Relaxed structures: Pmc21 AlGaN2(100) [wurtzite (11-20)] on P42/nmc HfO2(100)

2 cells of AlGaN2(100) on 3 of HfO2(100), with [001] along [001]; the film is strained by +1.3% and −1.6% in the plane and +0.4% along its normal. The learned potential PET-MAD placed the film on the substrate, for up to three pairs of terminations. DFT then relaxed up to 6 Å on each side of the interface, with the rest of the substrate held and the rest of the film rigid, and the same atoms of each slab alone.

The interface (24 Al, 24 Ga, 33 Hf, 48 N and 66 O atoms), relaxed in r2SCAN+rVV10:
195
Lattice="0 5.1523 0 -10.6927 0 0 0 0 50.4" pbc="T T F"
O -8.911 0.911 6.542
O -5.347 0.911 6.542
O -1.782 0.911 6.542
O -8.912 3.343 6.608
O -5.348 3.343 6.608
O -1.783 3.343 6.608
Hf -7.129 2.046 6.882
Hf -3.565 2.046 6.882
Hf -0.001 2.046 6.882
Hf -8.91 4.676 8.147
Hf -5.346 4.676 8.147
Hf -1.782 4.676 8.147
O -10.692 0.693 8.394
O -7.127 0.693 8.394
O -3.563 0.693 8.394
O -7.129 3.313 8.441
O -3.565 3.313 8.441
O -0.001 3.313 8.441
O -8.912 4.135 10.207
O -5.348 4.135 10.207
O -1.784 4.135 10.207
O -8.91 1.568 10.363
O -5.346 1.568 10.363
O -1.782 1.568 10.363
Hf -10.691 2.522 10.373
Hf -7.126 2.522 10.373
Hf -3.562 2.522 10.373
Hf -8.911 0 12.047
Hf -5.346 0 12.047
Hf -1.782 0 12.047
O -7.128 1.038 12.047
O -3.564 1.038 12.047
O 0 1.038 12.047
O -7.128 3.615 12.047
O -3.564 3.615 12.047
O 0 3.615 12.047
O -8.911 1.538 13.829
O -5.346 1.538 13.829
O -1.782 1.538 13.829
Hf -7.128 2.576 13.829
Hf -3.564 2.576 13.829
Hf 0 2.576 13.829
O -8.911 4.114 13.829
O -5.346 4.114 13.829
O -1.782 4.114 13.829
Hf -8.911 0 15.611
Hf -5.346 0 15.611
Hf -1.782 0 15.611
O -7.128 1.038 15.611
O -3.564 1.038 15.611
O 0 1.038 15.611
O -7.128 3.615 15.611
O -3.564 3.615 15.611
O 0 3.615 15.611
O -8.911 1.538 17.393
O -5.346 1.538 17.393
O -1.782 1.538 17.393
Hf -7.128 2.576 17.393
Hf -3.564 2.576 17.393
Hf 0 2.576 17.393
O -8.911 4.114 17.393
O -5.346 4.114 17.393
O -1.782 4.114 17.393
Hf -8.911 0 19.175
Hf -5.346 0 19.175
Hf -1.782 0 19.175
O -7.128 1.038 19.175
O -3.564 1.038 19.175
O 0 1.038 19.175
O -7.128 3.615 19.175
O -3.564 3.615 19.175
O 0 3.615 19.175
O -8.861 1.656 20.612
Hf -7.142 2.54 20.879
O -1.696 4.09 20.921
O -5.375 1.501 20.983
O -1.826 1.544 21.003
Hf -10.615 2.544 20.954
Hf -3.586 2.621 21.009
O -9.019 4.208 21.033
O -5.372 4.071 21.062
O -10.489 0.904 22.3
Hf -1.676 0.163 22.609
O -3.645 1.158 22.731
O -7.798 3.042 22.745
O -3.279 3.768 22.81
Hf -5.202 5.019 22.854
O -7.121 0.634 23.038
Hf -8.941 4.819 23.035
O -0.069 3.668 23.111
O -5.445 3.329 23.903
O -1.702 1.496 24.144
Hf -7.026 2.184 24.473
Hf -3.565 2.412 24.483
O -9.819 1.105 24.75
O -5.197 1.05 24.915
Hf -0.32 2.786 24.852
O -8.037 3.882 24.983
O -2.076 3.751 25.264
Al -9.648 0.626 26.477
N -7.951 1.524 26.496
N -10.071 3.921 26.542
Al -4.593 0.613 26.605
N -2.975 1.542 26.575
N -4.553 3.939 26.574
Al -8.313 3.344 26.684
Al -2.859 3.385 26.864
Ga -1.918 0.801 28.03
N -0.021 1.344 27.974
Ga -7.228 0.78 28.121
N -5.421 1.332 28.147
Ga -5.484 3.294 28.092
N -7.339 3.972 28.138
Ga -0.141 3.323 28.179
N -1.926 4.001 28.282
Al -9.931 0.764 29.66
Al -4.564 0.75 29.707
N -8.183 1.447 29.69
N -2.803 1.444 29.687
Al -8.151 3.345 29.723
N -9.9 4.017 29.716
N -4.58 4 29.712
Al -2.827 3.341 29.778
Ga -7.274 0.759 31.272
Ga -1.921 0.759 31.271
N -5.431 1.366 31.278
N -0.078 1.369 31.252
Ga -5.471 3.333 31.286
Ga -0.118 3.338 31.29
N -7.309 3.945 31.289
N -1.953 3.948 31.316
Al -9.936 0.77 32.857
Al -4.59 0.77 32.857
N -8.178 1.432 32.856
N -2.832 1.432 32.856
Al -8.156 3.335 32.857
Al -2.81 3.335 32.857
N -9.904 4.023 32.857
N -4.558 4.023 32.857
Ga -7.277 0.757 34.433
Ga -1.93 0.757 34.433
N -5.439 1.377 34.433
N -0.093 1.377 34.433
Ga -5.471 3.345 34.434
Ga -0.125 3.345 34.434
N -7.313 3.939 34.434
N -1.966 3.939 34.434
Al -9.936 0.77 36.01
Al -4.59 0.77 36.01
N -8.178 1.432 36.009
N -2.832 1.432 36.009
Al -8.156 3.335 36.01
Al -2.81 3.335 36.01
N -9.904 4.023 36.01
N -4.558 4.023 36.01
Ga -7.277 0.757 37.586
Ga -1.93 0.757 37.586
N -5.439 1.377 37.586
N -0.093 1.377 37.586
Ga -5.471 3.345 37.587
Ga -0.125 3.345 37.587
N -7.313 3.939 37.587
N -1.966 3.939 37.587
Al -9.935 0.765 39.156
Al -4.589 0.765 39.156
N -8.185 1.438 39.158
N -2.839 1.438 39.158
Al -8.161 3.337 39.158
Al -2.814 3.337 39.158
N -9.911 4.019 39.161
N -4.564 4.019 39.161
Ga -7.272 0.759 40.713
Ga -1.925 0.759 40.713
N -5.427 1.365 40.737
N -0.081 1.365 40.737
Ga -5.48 3.336 40.713
Ga -0.134 3.336 40.713
N -7.325 3.941 40.737
N -1.978 3.941 40.737
Al -9.915 0.767 42.341
Al -4.569 0.767 42.341
N -8.181 1.446 42.317
N -2.835 1.446 42.317
Al -8.181 3.342 42.342
Al -2.835 3.342 42.342
N -9.917 4.024 42.318
N -4.57 4.024 42.318
Ga -7.107 0.635 43.678
Ga -1.76 0.635 43.678
Ga -5.645 3.212 43.679
Ga -0.299 3.212 43.679
N -5.435 1.401 43.855
N -0.088 1.401 43.855
N -7.319 3.976 43.856
N -1.973 3.976 43.856

The strained slab of Pmc21 AlGaN2(100) [wurtzite (11-20)] alone (24 Al, 24 Ga and 48 N atoms), relaxed in r2SCAN+rVV10:
96
Lattice="0 5.1523 0 -10.6927 0 0 0 0 30.72" pbc="T T F"
N -8.172 1.475 6.699
N -2.826 1.475 6.699
N -9.913 4.051 6.7
N -4.567 4.051 6.7
Al -9.758 0.664 6.911
Al -4.411 0.664 6.911
Al -8.327 3.24 6.911
Al -2.981 3.24 6.911
Ga -7.259 0.776 8.232
Ga -1.912 0.776 8.232
Ga -5.48 3.352 8.233
Ga -0.133 3.352 8.233
N -5.433 1.383 8.286
N -0.087 1.383 8.285
N -7.305 3.959 8.286
N -1.959 3.959 8.286
Al -9.927 0.77 9.877
Al -4.58 0.77 9.877
N -8.171 1.443 9.855
N -2.825 1.444 9.855
Al -8.158 3.345 9.877
Al -2.811 3.346 9.877
N -9.913 4.021 9.855
N -4.567 4.021 9.855
Ga -7.273 0.764 11.43
Ga -1.927 0.764 11.43
N -5.434 1.378 11.438
N -0.088 1.378 11.438
Ga -5.465 3.345 11.433
Ga -0.118 3.345 11.433
N -7.305 3.95 11.44
N -1.958 3.95 11.44
Al -9.934 0.776 13.01
Al -4.588 0.776 13.01
N -8.177 1.438 13.009
N -2.83 1.438 13.009
Al -8.155 3.341 13.01
Al -2.808 3.341 13.01
N -9.903 4.028 13.011
N -4.557 4.028 13.011
Ga -7.275 0.763 14.586
Ga -1.929 0.763 14.586
N -5.437 1.383 14.586
N -0.091 1.383 14.586
Ga -5.469 3.35 14.587
Ga -0.123 3.35 14.587
N -7.311 3.944 14.587
N -1.965 3.944 14.587
Al -9.934 0.776 16.163
Al -4.588 0.776 16.163
N -8.177 1.438 16.163
N -2.83 1.438 16.163
Al -8.155 3.341 16.163
Al -2.808 3.341 16.163
N -9.903 4.028 16.164
N -4.557 4.028 16.164
Ga -7.275 0.763 17.739
Ga -1.929 0.763 17.739
N -5.437 1.383 17.739
N -0.091 1.383 17.739
Ga -5.469 3.35 17.74
Ga -0.123 3.35 17.74
N -7.311 3.944 17.74
N -1.965 3.944 17.74
Al -9.934 0.771 19.31
Al -4.587 0.771 19.31
N -8.184 1.444 19.311
N -2.837 1.444 19.311
Al -8.159 3.343 19.311
Al -2.813 3.343 19.311
N -9.909 4.024 19.314
N -4.563 4.024 19.314
Ga -7.27 0.765 20.866
Ga -1.924 0.765 20.866
N -5.425 1.371 20.89
N -0.079 1.371 20.89
Ga -5.479 3.342 20.867
Ga -0.133 3.342 20.867
N -7.323 3.946 20.891
N -1.977 3.946 20.891
Al -9.914 0.772 22.494
Al -4.567 0.772 22.494
N -8.18 1.452 22.471
N -2.833 1.452 22.471
Al -8.18 3.348 22.495
Al -2.833 3.348 22.495
N -9.915 4.029 22.471
N -4.569 4.029 22.471
Ga -7.105 0.64 23.832
Ga -1.759 0.64 23.832
Ga -5.644 3.218 23.832
Ga -0.297 3.218 23.832
N -5.433 1.407 24.009
N -0.087 1.407 24.009
N -7.317 3.982 24.009
N -1.971 3.982 24.009

The interface (24 Al, 24 Ga, 33 Hf, 48 N and 66 O atoms), relaxed in r2SCAN+rVV10:
195
Lattice="0 5.1523 0 -10.6927 0 0 0 0 51.2" pbc="T T F"
O -8.911 0.911 6.862
O -5.347 0.911 6.862
O -1.782 0.911 6.862
O -8.912 3.343 6.927
O -5.348 3.343 6.927
O -1.783 3.343 6.927
Hf -7.129 2.046 7.202
Hf -3.565 2.046 7.202
Hf -0.001 2.046 7.202
Hf -8.91 4.676 8.466
Hf -5.346 4.676 8.466
Hf -1.782 4.676 8.466
O -10.692 0.693 8.714
O -7.127 0.693 8.714
O -3.563 0.693 8.714
O -7.129 3.313 8.761
O -3.565 3.313 8.761
O -0.001 3.313 8.761
O -8.912 4.135 10.527
O -5.348 4.135 10.527
O -1.784 4.135 10.527
O -8.91 1.568 10.683
O -5.346 1.568 10.683
O -1.782 1.568 10.683
Hf -10.691 2.522 10.693
Hf -7.126 2.522 10.693
Hf -3.562 2.522 10.693
Hf -8.911 0 12.366
Hf -5.346 0 12.366
Hf -1.782 0 12.366
O -7.128 1.038 12.366
O -3.564 1.038 12.366
O 0 1.038 12.366
O -7.128 3.615 12.366
O -3.564 3.615 12.366
O 0 3.615 12.366
O -8.911 1.538 14.148
O -5.346 1.538 14.148
O -1.782 1.538 14.148
Hf -7.128 2.576 14.148
Hf -3.564 2.576 14.148
Hf 0 2.576 14.148
O -8.911 4.114 14.148
O -5.346 4.114 14.148
O -1.782 4.114 14.148
Hf -8.911 0 15.93
Hf -5.346 0 15.93
Hf -1.782 0 15.93
O -7.128 1.038 15.93
O -3.564 1.038 15.93
O 0 1.038 15.93
O -7.128 3.615 15.93
O -3.564 3.615 15.93
O 0 3.615 15.93
O -8.911 1.538 17.713
O -5.346 1.538 17.713
O -1.782 1.538 17.713
Hf -7.128 2.576 17.713
Hf -3.564 2.576 17.713
Hf 0 2.576 17.713
O -8.911 4.114 17.713
O -5.346 4.114 17.713
O -1.782 4.114 17.713
Hf -8.911 0 19.495
Hf -5.346 0 19.495
Hf -1.782 0 19.495
O -7.128 1.038 19.495
O -3.564 1.038 19.495
O 0 1.038 19.495
O -7.128 3.615 19.495
O -3.564 3.615 19.495
O 0 3.615 19.495
O -1.787 1.56 21.226
Hf -0.034 2.571 21.244
O -5.452 4.069 21.234
O -9.016 1.532 21.285
O -5.215 1.493 21.339
Hf -7.158 2.579 21.304
Hf -3.529 2.617 21.285
O -8.744 4.123 21.295
O -1.827 4.133 21.356
O -7.138 0.943 22.599
Hf -5.322 0.08 22.97
O -10.493 3.582 22.983
Hf -8.894 0.036 23.132
O -3.863 3.577 23.091
O -0.079 1.011 23.203
Hf -1.739 4.937 23.232
O -3.404 0.998 23.256
O -7.07 3.774 23.328
O -1.782 3.456 24.475
O -5.551 1.405 24.582
O -8.586 1.628 24.57
Hf -10.648 2.372 24.77
Hf -3.569 2.339 24.864
Hf -6.901 2.786 24.999
O -9.594 4.103 25.152
O -1.663 1.205 25.385
O -5.006 3.754 25.453
N -4.076 1.164 26.952
N -7.577 3.579 26.991
Ga -9.404 4.434 26.966
Ga -4.092 4.41 27.022
N -9.658 1.171 27.069
N -2.381 3.571 27.114
Ga -2.26 1.677 27.194
Ga -7.986 1.799 27.452
Al -4.958 1.746 28.495
N -10.353 3.626 28.525
N -6.737 1.011 28.591
N -5.025 3.635 28.576
Al -1.458 4.237 28.551
Al -6.746 4.264 28.558
N -1.396 0.97 28.701
Al -10.416 1.728 28.658
N -4.176 1.115 30.139
N -7.621 3.684 30.15
Ga -9.471 4.301 30.14
Ga -4.108 4.293 30.147
N -9.48 1.121 30.189
Ga -7.64 1.72 30.229
Ga -2.342 1.716 30.21
N -2.267 3.671 30.193
Al -4.984 1.717 31.732
N -10.358 3.619 31.733
N -5.016 3.615 31.739
Al -6.766 4.28 31.738
Al -1.424 4.287 31.745
N -6.734 1.027 31.758
N -1.398 1.032 31.76
Al -10.346 1.72 31.755
N -9.492 1.119 33.32
N -4.146 1.119 33.32
Ga -7.65 1.713 33.32
Ga -2.304 1.713 33.32
N -7.619 3.68 33.319
N -2.272 3.68 33.319
Ga -9.456 4.301 33.319
Ga -4.11 4.301 33.319
N -6.738 1.035 34.897
N -1.391 1.035 34.897
Al -10.336 1.722 34.896
Al -4.989 1.722 34.896
N -10.358 3.625 34.895
N -5.011 3.625 34.895
Al -6.769 4.287 34.896
Al -1.423 4.287 34.896
N -9.492 1.119 36.473
N -4.146 1.119 36.473
Ga -7.65 1.713 36.473
Ga -2.304 1.713 36.473
N -7.619 3.68 36.472
N -2.272 3.68 36.472
Ga -9.456 4.301 36.472
Ga -4.11 4.301 36.472
N -6.738 1.035 38.05
N -1.391 1.035 38.05
Al -10.336 1.722 38.05
Al -4.989 1.722 38.05
N -10.358 3.625 38.049
N -5.011 3.625 38.049
Al -6.769 4.287 38.049
Al -1.423 4.287 38.049
N -9.487 1.112 39.619
N -4.141 1.112 39.619
Ga -7.649 1.716 39.622
Ga -2.303 1.716 39.622
N -7.615 3.684 39.621
N -2.268 3.684 39.621
Ga -9.452 4.297 39.624
Ga -4.106 4.297 39.624
N -6.748 1.046 41.201
N -1.402 1.046 41.201
Al -10.338 1.72 41.177
Al -4.992 1.72 41.177
N -10.353 3.623 41.201
N -5.006 3.623 41.201
Al -6.761 4.296 41.177
Al -1.415 4.296 41.177
N -9.483 1.103 42.77
N -4.137 1.103 42.77
Ga -7.661 1.711 42.821
Ga -2.315 1.711 42.821
N -7.619 3.678 42.769
N -2.273 3.678 42.769
Ga -9.441 4.288 42.823
Ga -4.094 4.288 42.823
Al -10.508 1.821 44.133
Al -5.162 1.821 44.133
Al -6.593 4.396 44.133
Al -1.246 4.396 44.133
N -6.744 1.007 44.346
N -1.397 1.007 44.346
N -10.356 3.583 44.348
N -5.01 3.583 44.348

The strained slab of Pmc21 AlGaN2(100) [wurtzite (11-20)] alone (24 Al, 24 Ga and 48 N atoms), relaxed in r2SCAN+rVV10:
96
Lattice="0 5.1523 0 -10.6927 0 0 0 0 30.72" pbc="T T F"
N -9.487 1.076 6.71
N -4.141 1.076 6.71
N -7.621 3.652 6.71
N -2.275 3.652 6.71
Ga -7.812 1.837 6.873
Ga -2.466 1.837 6.874
Ga -9.296 4.413 6.873
Ga -3.95 4.413 6.873
N -6.743 1.028 8.248
N -1.396 1.028 8.248
Al -10.354 1.71 8.22
Al -5.007 1.71 8.22
N -10.366 3.604 8.248
N -5.019 3.604 8.248
Al -6.755 4.286 8.221
Al -1.409 4.286 8.221
N -9.5 1.116 9.833
N -4.154 1.116 9.833
Ga -7.658 1.724 9.844
Ga -2.311 1.724 9.844
N -7.609 3.691 9.833
N -2.262 3.692 9.833
Ga -9.451 4.301 9.844
Ga -4.105 4.301 9.844
N -6.744 1.039 11.408
N -1.397 1.039 11.408
Al -10.34 1.72 11.403
Al -4.994 1.72 11.403
N -10.364 3.618 11.408
N -5.018 3.618 11.408
Al -6.77 4.292 11.405
Al -1.423 4.292 11.405
N -9.492 1.123 12.981
N -4.146 1.123 12.981
Ga -7.651 1.717 12.981
Ga -2.304 1.717 12.981
N -7.619 3.684 12.98
N -2.272 3.684 12.98
Ga -9.456 4.305 12.98
Ga -4.11 4.305 12.98
N -6.738 1.039 14.557
N -1.391 1.039 14.557
Al -10.336 1.726 14.557
Al -4.989 1.726 14.557
N -10.358 3.629 14.556
N -5.012 3.629 14.556
Al -6.769 4.292 14.557
Al -1.423 4.292 14.557
N -9.492 1.123 16.134
N -4.146 1.123 16.134
Ga -7.651 1.717 16.134
Ga -2.304 1.717 16.134
N -7.619 3.684 16.133
N -2.272 3.684 16.133
Ga -9.456 4.305 16.133
Ga -4.11 4.305 16.133
N -6.738 1.039 17.711
N -1.391 1.039 17.711
Al -10.336 1.726 17.71
Al -4.989 1.726 17.71
N -10.358 3.629 17.709
N -5.012 3.629 17.709
Al -6.769 4.292 17.71
Al -1.423 4.292 17.71
N -9.487 1.116 19.28
N -4.141 1.116 19.28
Ga -7.649 1.721 19.283
Ga -2.303 1.721 19.283
N -7.615 3.688 19.282
N -2.268 3.688 19.282
Ga -9.452 4.301 19.285
Ga -4.106 4.301 19.285
Al -10.338 1.725 20.837
Al -4.992 1.725 20.837
Al -6.761 4.3 20.838
Al -1.415 4.3 20.838
N -6.748 1.05 20.862
N -1.402 1.05 20.862
N -10.353 3.627 20.862
N -5.007 3.627 20.862
N -9.483 1.108 22.431
N -4.137 1.108 22.431
N -7.619 3.682 22.43
N -2.273 3.682 22.43
Ga -7.661 1.716 22.482
Ga -2.315 1.716 22.482
Ga -9.441 4.293 22.484
Ga -4.095 4.293 22.484
Al -10.508 1.825 23.794
Al -5.162 1.825 23.794
Al -6.593 4.4 23.794
Al -1.246 4.4 23.794
N -6.744 1.011 24.007
N -1.397 1.011 24.007
N -10.357 3.588 24.009
N -5.01 3.588 24.009
